Relaxed structures from a DFT study of cyclo[CH2CH2CH2CHCH] adsorbed on Si-terminated HfSi(210) (axes b < c < a)

They can include metastable forms and reference structures, such as a clean host or a free molecule. Learned potentials proposed many of the starting structures, and made any amorphous part.

A slab (C5H8Hf24Si24), relaxed in rev-vdW-DF2 with the first 20 atoms held:
61
Lattice="11.48 0 0 -4.7718 9.3161 0 0 0 22.5" pbc="T T F"
Si 0.788 1.233 6
Si 4.815 4.577 6
Si -1.598 5.891 6
Si 2.429 9.235 6
Hf 9.566 1.217 6.156
Hf 3.223 2.393 6.156
Hf 7.18 5.875 6.156
Hf 0.837 7.051 6.156
Hf 6.514 2.595 6.669
Hf 0.172 3.771 6.669
Hf 4.129 7.253 6.669
Hf -2.214 8.428 6.669
Si 4.923 0.411 6.825
Si 8.95 3.754 6.825
Si 2.537 5.069 6.825
Si 6.564 8.412 6.825
Si 2.329 3.303 8.543
Si 7.395 4.618 8.543
Si -0.057 7.961 8.543
Si 5.009 9.276 8.543
Hf 0.737 1.111 8.759
Hf 4.688 4.612 8.761
Hf -1.65 5.77 8.762
Hf 2.299 9.276 8.756
Hf 4.031 1.343 9.23
Hf 9.174 2.485 9.248
Hf 1.643 6.001 9.235
Si 0.077 3.763 9.347
Hf 6.791 7.145 9.255
Si -2.309 8.418 9.349
Si 6.452 2.523 9.399
Si 4.065 7.19 9.355
Hf 2.24 3.34 11.175
Hf 7.365 4.543 11.189
Hf -0.152 7.996 11.18
Hf 4.98 9.194 11.182
Si -0.148 2.085 11.347
Si 2.555 7.991 11.334
Si 4.953 3.324 11.362
Si -2.537 6.739 11.365
Hf 1.582 0.091 11.62
Hf -0.791 4.756 11.621
Hf 4.356 5.904 11.619
Hf 6.741 1.231 11.766
Si 3.963 1.202 12.017
Si 9.054 2.577 12.03
Si 1.61 5.855 12.05
Si 6.646 7.21 12.072
H 0.134 8.286 14.149
H 8.468 0.545 14.224
H 6.671 2.42 14.322
C 7.414 0.379 14.447
H 2.393 7.511 14.433
C 6.466 1.357 14.492
H 4.277 1.225 14.748
C 2.119 8.403 15.018
C 0.598 8.639 15.092
C 5.217 0.852 15.181
H 0.111 8.101 15.916
H 2.558 8.27 16.026
H 5.246 1.19 16.235

A slab (C5H8Hf24Si24), relaxed in rev-vdW-DF2 with the first 20 atoms held:
61
Lattice="11.48 0 0 -4.7718 9.3161 0 0 0 22.5" pbc="T T F"
Si 0.788 1.233 6
Si 4.815 4.577 6
Si -1.598 5.891 6
Si 2.429 9.235 6
Hf 9.566 1.217 6.156
Hf 3.223 2.393 6.156
Hf 7.18 5.875 6.156
Hf 0.837 7.051 6.156
Hf 6.514 2.595 6.669
Hf 0.172 3.771 6.669
Hf 4.129 7.253 6.669
Hf -2.214 8.428 6.669
Si 4.923 0.411 6.825
Si 8.95 3.754 6.825
Si 2.537 5.069 6.825
Si 6.564 8.412 6.825
Si 2.329 3.303 8.543
Si 7.395 4.618 8.543
Si -0.057 7.961 8.543
Si 5.009 9.276 8.543
Hf 0.738 1.111 8.759
Hf 4.688 4.611 8.761
Hf -1.649 5.769 8.761
Hf 2.299 9.275 8.757
Hf 4.031 1.34 9.237
Hf 9.177 2.486 9.241
Hf 1.642 6 9.238
Si 0.078 3.761 9.348
Hf 6.791 7.145 9.255
Si -2.31 8.418 9.349
Si 6.454 2.523 9.393
Si 4.064 7.189 9.355
Hf 2.239 3.341 11.177
Hf 7.365 4.539 11.189
Hf -0.151 7.994 11.176
Hf 4.984 9.195 11.187
Si -0.147 2.084 11.348
Si 2.559 7.989 11.327
Si 4.952 3.32 11.359
Si -2.538 6.738 11.362
Hf 1.581 0.088 11.623
Hf -0.791 4.755 11.621
Hf 4.355 5.902 11.618
Hf 6.752 1.23 11.757
Si 3.957 1.202 12.032
Si 9.051 2.57 12.023
Si 1.609 5.856 12.056
Si 6.645 7.204 12.074
H 9.407 0.097 14.142
H 0.765 8.967 14.151
H 6.132 2.174 14.329
C 6.527 0.036 14.397
H 3.062 7.59 14.36
C 6.847 1.358 14.482
H 8.8 2.341 14.792
C 2.851 8.488 14.963
C 8.815 0.14 15.076
C 8.172 1.534 15.195
H 4.725 9.216 15.903
H 2.523 8.13 15.958
H 7.961 1.782 16.254

A slab (C5H8Hf24Si24), relaxed in rev-vdW-DF2 with the first 20 atoms held:
61
Lattice="11.48 0 0 -4.7718 9.3161 0 0 0 22.5" pbc="T T F"
Si 0.788 1.233 6
Si 4.815 4.577 6
Si -1.598 5.891 6
Si 2.429 9.235 6
Hf 9.566 1.217 6.156
Hf 3.223 2.393 6.156
Hf 7.18 5.875 6.156
Hf 0.837 7.051 6.156
Hf 6.514 2.595 6.669
Hf 0.172 3.771 6.669
Hf 4.129 7.253 6.669
Hf -2.214 8.428 6.669
Si 4.923 0.411 6.825
Si 8.95 3.754 6.825
Si 2.537 5.069 6.825
Si 6.564 8.412 6.825
Si 2.329 3.303 8.543
Si 7.395 4.618 8.543
Si -0.057 7.961 8.543
Si 5.009 9.276 8.543
Hf 0.738 1.111 8.769
Hf 4.687 4.61 8.753
Hf -1.645 5.763 8.767
Hf 2.301 9.269 8.751
Hf 4.03 1.337 9.246
Hf 9.183 2.484 9.237
Hf 1.641 5.995 9.238
Hf 6.796 7.142 9.245
Si 6.453 2.526 9.353
Si 0.075 3.763 9.393
Si 4.069 7.183 9.35
Si -2.304 8.414 9.352
Hf 2.248 3.325 11.184
Hf 7.37 4.524 11.186
Hf -0.142 7.987 11.177
Hf 4.99 9.185 11.182
Si -2.53 6.722 11.337
Si 2.573 7.977 11.345
Si -0.144 2.078 11.365
Si 4.953 3.318 11.364
Hf 1.594 0.087 11.625
Hf 6.738 1.234 11.615
Hf 4.368 5.899 11.615
Hf -0.803 4.752 11.771
Si 9.031 2.515 12.017
Si 1.643 5.846 12.027
Si 3.994 1.183 12.069
Si 6.66 7.202 12.056
H 7.77 4.583 14.152
H -0.351 6.553 14.22
H 0.121 4 14.319
C -1.102 5.795 14.444
H -3.02 6.869 14.435
C -0.861 4.454 14.489
H 9.234 2.755 14.752
C -2.455 6.125 15.018
C 8.329 4.754 15.094
C 9.481 3.737 15.182
H 7.609 4.673 15.919
H -2.303 6.558 16.026
H -1.704 3.566 16.235

A slab (C5H8Hf24Si24), relaxed in rev-vdW-DF2 with the first 20 atoms held:
61
Lattice="11.48 0 0 -4.7718 9.3161 0 0 0 22.5" pbc="T T F"
Si 0.788 1.233 6
Si 4.815 4.577 6
Si -1.598 5.891 6
Si 2.429 9.235 6
Hf 9.566 1.217 6.156
Hf 3.223 2.393 6.156
Hf 7.18 5.875 6.156
Hf 0.837 7.051 6.156
Hf 6.514 2.595 6.669
Hf 0.172 3.771 6.669
Hf 4.129 7.253 6.669
Hf -2.214 8.428 6.669
Si 4.923 0.411 6.825
Si 8.95 3.754 6.825
Si 2.537 5.069 6.825
Si 6.564 8.412 6.825
Si 2.329 3.303 8.543
Si 7.395 4.618 8.543
Si -0.057 7.961 8.543
Si 5.009 9.276 8.543
Hf 0.737 1.111 8.761
Hf 4.685 4.617 8.757
Hf -1.648 5.769 8.759
Hf 2.302 9.269 8.761
Hf 4.028 1.342 9.238
Hf 1.645 5.998 9.237
Hf 6.791 7.144 9.241
Hf 9.177 2.487 9.255
Si 0.076 3.76 9.349
Si -2.308 8.419 9.348
Si 6.451 2.531 9.355
Si 4.069 7.181 9.393
Hf 2.236 3.336 11.176
Hf 7.37 4.537 11.187
Hf -0.147 7.999 11.177
Hf 4.979 9.197 11.188
Si 4.945 3.33 11.327
Si -2.533 6.742 11.348
Si -0.151 2.08 11.361
Si 2.567 7.978 11.359
Hf 1.595 0.097 11.621
Hf 6.741 1.244 11.617
Hf -0.804 4.746 11.623
Hf 4.366 5.888 11.757
Si 1.571 5.86 12.033
Si 6.665 7.229 12.022
Si 3.995 1.197 12.055
Si 9.032 2.546 12.073
H 7.018 4.723 14.13
H 3.143 4.326 14.157
H 3.771 6.842 14.332
H 5.422 2.92 14.356
C 4.138 4.699 14.399
C 4.476 6.016 14.483
H 6.443 6.975 14.785
C 5.226 3.82 14.96
C 6.431 4.774 15.068
C 5.806 6.175 15.19
H 7.114 4.524 15.891
H 4.899 3.466 15.957
H 5.603 6.425 16.25

A slab (C5H8Hf24Si24), relaxed in rev-vdW-DF2 with the first 20 atoms held:
61
Lattice="11.48 0 0 -4.7718 9.3161 0 0 0 22.5" pbc="T T F"
Si 0.788 1.233 6
Si 4.815 4.577 6
Si -1.598 5.891 6
Si 2.429 9.235 6
Hf 9.566 1.217 6.156
Hf 3.223 2.393 6.156
Hf 7.18 5.875 6.156
Hf 0.837 7.051 6.156
Hf 6.514 2.595 6.669
Hf 0.172 3.771 6.669
Hf 4.129 7.253 6.669
Hf -2.214 8.428 6.669
Si 4.923 0.411 6.825
Si 8.95 3.754 6.825
Si 2.537 5.069 6.825
Si 6.564 8.412 6.825
Si 2.329 3.303 8.543
Si 7.395 4.618 8.543
Si -0.057 7.961 8.543
Si 5.009 9.276 8.543
Hf 0.738 1.111 8.769
Hf 4.687 4.612 8.753
Hf -1.646 5.764 8.768
Hf 2.302 9.271 8.75
Hf 4.029 1.337 9.246
Hf 9.181 2.486 9.244
Hf 1.644 5.997 9.231
Hf 6.795 7.142 9.248
Si 6.452 2.525 9.352
Si 0.077 3.765 9.388
Si 4.069 7.184 9.351
Si -2.305 8.414 9.352
Hf 2.246 3.328 11.183
Hf 7.369 4.526 11.181
Hf -0.138 7.99 11.181
Hf 4.99 9.185 11.184
Si -2.529 6.728 11.33
Si 2.573 7.979 11.347
Si -0.147 2.08 11.36
Si 4.952 3.319 11.36
Hf 1.593 0.088 11.624
Hf 6.736 1.236 11.617
Hf 4.368 5.9 11.616
Hf -0.796 4.763 11.762
Si 9.028 2.513 12.033
Si 1.636 5.846 12.018
Si 3.992 1.187 12.07
Si 6.661 7.203 12.062
H 8.684 4.755 14.141
H -0.088 7.561 14.167
H -0.431 3.691 14.319
C -1.889 5.305 14.393
H -2.494 7.413 14.37
C -0.644 4.755 14.477
H 1.322 5.707 14.801
C -1.912 6.696 14.97
C -0.418 7.053 15.094
C 0.298 5.694 15.201
H -0.2 7.73 15.931
H -2.4 6.645 15.962
H 0.364 5.366 16.257
